Relaxed structures from a DFT study of MoO2F adsorbed on Mo(110)

They can include metastable forms and reference structures, such as a clean host or a free molecule. Learned potentials proposed many of the starting structures, and made any amorphous part.

A slab (FMo65O2), relaxed in rev-vdW-DF2 with the first 32 atoms held:
68
Lattice="10.9074 0 0 -3.6358 10.2836 0 0 0 22.5" pbc="T T F"
Mo 0 0 6
Mo 2.727 0 6
Mo 5.454 0 6
Mo 8.181 0 6
Mo -0.909 2.571 6
Mo 1.818 2.571 6
Mo 4.545 2.571 6
Mo 7.272 2.571 6
Mo -1.818 5.142 6
Mo 0.909 5.142 6
Mo 3.636 5.142 6
Mo 6.363 5.142 6
Mo -2.727 7.713 6
Mo 0 7.713 6
Mo 2.727 7.713 6
Mo 5.454 7.713 6
Mo 0.909 1.285 8.226
Mo 3.636 1.285 8.226
Mo 6.363 1.285 8.226
Mo 9.089 1.285 8.226
Mo 0 3.856 8.226
Mo 2.727 3.856 8.226
Mo 5.454 3.856 8.226
Mo 8.181 3.856 8.226
Mo -0.909 6.427 8.226
Mo 1.818 6.427 8.226
Mo 4.545 6.427 8.226
Mo 7.272 6.427 8.226
Mo -1.818 8.998 8.226
Mo 0.909 8.998 8.226
Mo 3.636 8.998 8.226
Mo 6.363 8.998 8.226
Mo 1.836 2.57 10.442
Mo 7.253 2.572 10.441
Mo 0.924 5.184 10.439
Mo 4.53 10.242 10.439
Mo 2.715 0.012 10.473
Mo 5.441 0 10.465
Mo -0.909 2.571 10.456
Mo 4.545 2.571 10.45
Mo -1.804 5.144 10.492
Mo 3.649 5.143 10.465
Mo 6.375 5.13 10.473
Mo -2.727 7.713 10.485
Mo -0.013 7.728 10.452
Mo 2.727 7.713 10.47
Mo 5.467 7.698 10.453
Mo 7.258 10.283 10.492
Mo 3.586 1.278 12.608
Mo 6.324 1.31 12.605
Mo 8.953 1.284 12.57
Mo 2.766 3.833 12.605
Mo 0.136 3.859 12.571
Mo 5.504 3.866 12.608
Mo 1.82 6.436 12.561
Mo 4.565 6.453 12.617
Mo 7.183 6.546 12.61
Mo -1.73 8.882 12.611
Mo 0.888 8.973 12.617
Mo 3.634 8.99 12.561
Mo 0.912 1.263 12.716
Mo 8.18 3.88 12.717
Mo -0.955 6.372 12.734
Mo 6.41 9.056 12.734
O 10.302 0.488 13.992
O -1.212 4.66 13.991
Mo 9.996 2.572 14.433
F 9.982 2.585 16.332

A slab (FMo65O2), relaxed in rev-vdW-DF2 with the first 32 atoms held:
68
Lattice="10.9074 0 0 -3.6358 10.2836 0 0 0 22.5" pbc="T T F"
Mo 0 0 6
Mo 2.727 0 6
Mo 5.454 0 6
Mo 8.181 0 6
Mo -0.909 2.571 6
Mo 1.818 2.571 6
Mo 4.545 2.571 6
Mo 7.272 2.571 6
Mo -1.818 5.142 6
Mo 0.909 5.142 6
Mo 3.636 5.142 6
Mo 6.363 5.142 6
Mo -2.727 7.713 6
Mo 0 7.713 6
Mo 2.727 7.713 6
Mo 5.454 7.713 6
Mo 0.909 1.285 8.226
Mo 3.636 1.285 8.226
Mo 6.363 1.285 8.226
Mo 9.089 1.285 8.226
Mo 0 3.856 8.226
Mo 2.727 3.856 8.226
Mo 5.454 3.856 8.226
Mo 8.181 3.856 8.226
Mo -0.909 6.427 8.226
Mo 1.818 6.427 8.226
Mo 4.545 6.427 8.226
Mo 7.272 6.427 8.226
Mo -1.818 8.998 8.226
Mo 0.909 8.998 8.226
Mo 3.636 8.998 8.226
Mo 6.363 8.998 8.226
Mo 0.035 0.028 10.438
Mo 8.174 0.017 10.442
Mo 3.601 5.114 10.44
Mo 6.37 5.125 10.441
Mo -0.912 2.583 10.465
Mo 1.818 2.571 10.47
Mo 4.548 2.559 10.465
Mo 7.272 2.571 10.45
Mo 0.891 5.149 10.452
Mo 9.075 5.149 10.473
Mo -2.73 7.726 10.492
Mo 0 7.713 10.485
Mo 2.73 7.699 10.491
Mo 5.454 7.713 10.457
Mo -0.891 10.277 10.452
Mo 1.833 10.276 10.473
Mo 6.371 1.236 12.607
Mo 0.916 1.291 12.561
Mo 3.619 1.257 12.617
Mo 9.054 1.314 12.605
Mo 5.49 3.828 12.605
Mo 0.017 3.885 12.617
Mo 2.719 3.852 12.562
Mo 8.172 3.907 12.608
Mo 4.588 6.297 12.569
Mo -0.768 6.384 12.61
Mo 0.769 9.043 12.61
Mo 6.319 9.128 12.571
Mo 7.294 6.433 12.717
Mo 1.855 6.491 12.733
Mo -1.855 8.935 12.733
Mo 3.615 8.992 12.718
O 3.386 7.302 13.991
O 7.521 8.122 13.991
Mo 5.453 7.716 14.433
F 5.454 7.73 16.331

A slab (FMo65O2), relaxed in rev-vdW-DF2 with the first 32 atoms held:
68
Lattice="10.9074 0 0 -3.6358 10.2836 0 0 0 22.5" pbc="T T F"
Mo 0 0 6
Mo 2.727 0 6
Mo 5.454 0 6
Mo 8.181 0 6
Mo -0.909 2.571 6
Mo 1.818 2.571 6
Mo 4.545 2.571 6
Mo 7.272 2.571 6
Mo -1.818 5.142 6
Mo 0.909 5.142 6
Mo 3.636 5.142 6
Mo 6.363 5.142 6
Mo -2.727 7.713 6
Mo 0 7.713 6
Mo 2.727 7.713 6
Mo 5.454 7.713 6
Mo 0.909 1.285 8.226
Mo 3.636 1.285 8.226
Mo 6.363 1.285 8.226
Mo 9.089 1.285 8.226
Mo 0 3.856 8.226
Mo 2.727 3.856 8.226
Mo 5.454 3.856 8.226
Mo 8.181 3.856 8.226
Mo -0.909 6.427 8.226
Mo 1.818 6.427 8.226
Mo 4.545 6.427 8.226
Mo 7.272 6.427 8.226
Mo -1.818 8.998 8.226
Mo 0.909 8.998 8.226
Mo 3.636 8.998 8.226
Mo 6.363 8.998 8.226
Mo 4.564 2.598 10.441
Mo 8.161 7.684 10.435
Mo 2.727 0.001 10.453
Mo 5.457 0.004 10.466
Mo 8.178 0.002 10.468
Mo 10.886 0.005 10.474
Mo -0.896 2.574 10.475
Mo 1.821 2.576 10.466
Mo 7.282 2.573 10.462
Mo -1.797 5.127 10.464
Mo 0.911 5.14 10.468
Mo 6.364 5.144 10.466
Mo 3.635 5.153 10.462
Mo 0.012 7.694 10.474
Mo 2.725 7.726 10.475
Mo 5.433 7.728 10.464
Mo 7.251 6.398 12.544
Mo -1.871 8.923 12.455
Mo 3.609 1.247 12.644
Mo 6.348 1.26 12.627
Mo 9.021 1.351 12.593
Mo 2.708 3.834 12.627
Mo 5.428 3.821 12.572
Mo 0.021 3.861 12.62
Mo 8.196 3.881 12.615
Mo 1.903 6.384 12.593
Mo 4.563 6.45 12.615
Mo 3.633 9.02 12.62
Mo 0.882 1.311 12.748
Mo -0.843 6.479 12.685
Mo 0.942 8.982 12.748
Mo 6.389 9.078 12.685
O -0.602 8.253 14.005
O -2.925 9.897 14.005
Mo -0.938 10.242 14.568
F 3.282 0.768 16.153

A slab (FMo65O2), relaxed in rev-vdW-DF2 with the first 32 atoms held:
68
Lattice="10.9074 0 0 -3.6358 10.2836 0 0 0 22.5" pbc="T T F"
Mo 0 0 6
Mo 2.727 0 6
Mo 5.454 0 6
Mo 8.181 0 6
Mo -0.909 2.571 6
Mo 1.818 2.571 6
Mo 4.545 2.571 6
Mo 7.272 2.571 6
Mo -1.818 5.142 6
Mo 0.909 5.142 6
Mo 3.636 5.142 6
Mo 6.363 5.142 6
Mo -2.727 7.713 6
Mo 0 7.713 6
Mo 2.727 7.713 6
Mo 5.454 7.713 6
Mo 0.909 1.285 8.226
Mo 3.636 1.285 8.226
Mo 6.363 1.285 8.226
Mo 9.089 1.285 8.226
Mo 0 3.856 8.226
Mo 2.727 3.856 8.226
Mo 5.454 3.856 8.226
Mo 8.181 3.856 8.226
Mo -0.909 6.427 8.226
Mo 1.818 6.427 8.226
Mo 4.545 6.427 8.226
Mo 7.272 6.427 8.226
Mo -1.818 8.998 8.226
Mo 0.909 8.998 8.226
Mo 3.636 8.998 8.226
Mo 6.363 8.998 8.226
Mo 3.655 5.169 10.442
Mo 7.252 10.256 10.435
Mo 5.452 0.013 10.475
Mo 8.16 0.016 10.466
Mo 1.818 2.572 10.454
Mo 4.549 2.575 10.466
Mo 7.269 2.573 10.467
Mo 9.977 2.576 10.474
Mo -1.805 5.145 10.475
Mo 0.912 5.147 10.466
Mo 6.374 5.145 10.462
Mo -2.705 7.699 10.465
Mo 0.003 7.711 10.467
Mo 2.726 7.724 10.462
Mo 5.455 7.715 10.466
Mo -0.897 10.265 10.474
Mo 0.855 1.21 12.456
Mo 6.341 8.967 12.545
Mo 6.36 1.307 12.62
Mo 2.699 3.817 12.645
Mo 5.439 3.83 12.626
Mo 8.113 3.922 12.594
Mo -0.888 6.432 12.62
Mo 1.798 6.405 12.626
Mo 4.519 6.391 12.572
Mo 7.284 6.453 12.615
Mo 0.994 8.956 12.594
Mo 3.656 9.019 12.615
Mo 3.669 1.269 12.747
Mo 9.114 1.367 12.684
Mo -0.027 3.882 12.747
Mo -1.75 9.049 12.684
O 2.124 0.542 14.005
O -0.198 2.184 14.005
Mo 1.79 2.532 14.569
F 2.358 3.36 16.151

A slab (FMo65O2), relaxed in rev-vdW-DF2 with the first 32 atoms held:
68
Lattice="10.9074 0 0 -3.6358 10.2836 0 0 0 22.5" pbc="T T F"
Mo 0 0 6
Mo 2.727 0 6
Mo 5.454 0 6
Mo 8.181 0 6
Mo -0.909 2.571 6
Mo 1.818 2.571 6
Mo 4.545 2.571 6
Mo 7.272 2.571 6
Mo -1.818 5.142 6
Mo 0.909 5.142 6
Mo 3.636 5.142 6
Mo 6.363 5.142 6
Mo -2.727 7.713 6
Mo 0 7.713 6
Mo 2.727 7.713 6
Mo 5.454 7.713 6
Mo 0.909 1.285 8.226
Mo 3.636 1.285 8.226
Mo 6.363 1.285 8.226
Mo 9.089 1.285 8.226
Mo 0 3.856 8.226
Mo 2.727 3.856 8.226
Mo 5.454 3.856 8.226
Mo 8.181 3.856 8.226
Mo -0.909 6.427 8.226
Mo 1.818 6.427 8.226
Mo 4.545 6.427 8.226
Mo 7.272 6.427 8.226
Mo -1.818 8.998 8.226
Mo 0.909 8.998 8.226
Mo 3.636 8.998 8.226
Mo 6.363 8.998 8.226
Mo 7.303 2.583 10.436
Mo -0.001 7.679 10.436
Mo 0.003 0.009 10.466
Mo 2.714 0.006 10.459
Mo 5.454 0 10.472
Mo 8.189 0.003 10.486
Mo -0.892 2.564 10.463
Mo 1.821 2.568 10.467
Mo 4.535 2.581 10.459
Mo -1.81 5.136 10.464
Mo 0.921 5.128 10.463
Mo 3.628 5.136 10.466
Mo 6.364 5.139 10.454
Mo -2.724 7.713 10.454
Mo 2.727 7.704 10.486
Mo 5.46 7.708 10.46
Mo 0.865 1.269 12.599
Mo 6.29 1.359 12.603
Mo 0.018 3.844 12.613
Mo 5.456 3.849 12.618
Mo 8.191 3.844 12.563
Mo 2.728 3.903 12.599
Mo -0.894 6.421 12.563
Mo 4.636 6.388 12.59
Mo 7.308 6.401 12.624
Mo 6.43 8.925 12.59
Mo -1.81 8.999 12.618
Mo 0.816 9.042 12.603
Mo 9.046 1.189 12.702
Mo 3.631 1.289 12.684
Mo 1.895 6.5 12.702
Mo 3.775 8.9 12.73
O 7.476 0.307 14.006
O 2.203 8.275 14.006
Mo 5.446 0.005 14.552
F 4.446 0.713 15.971
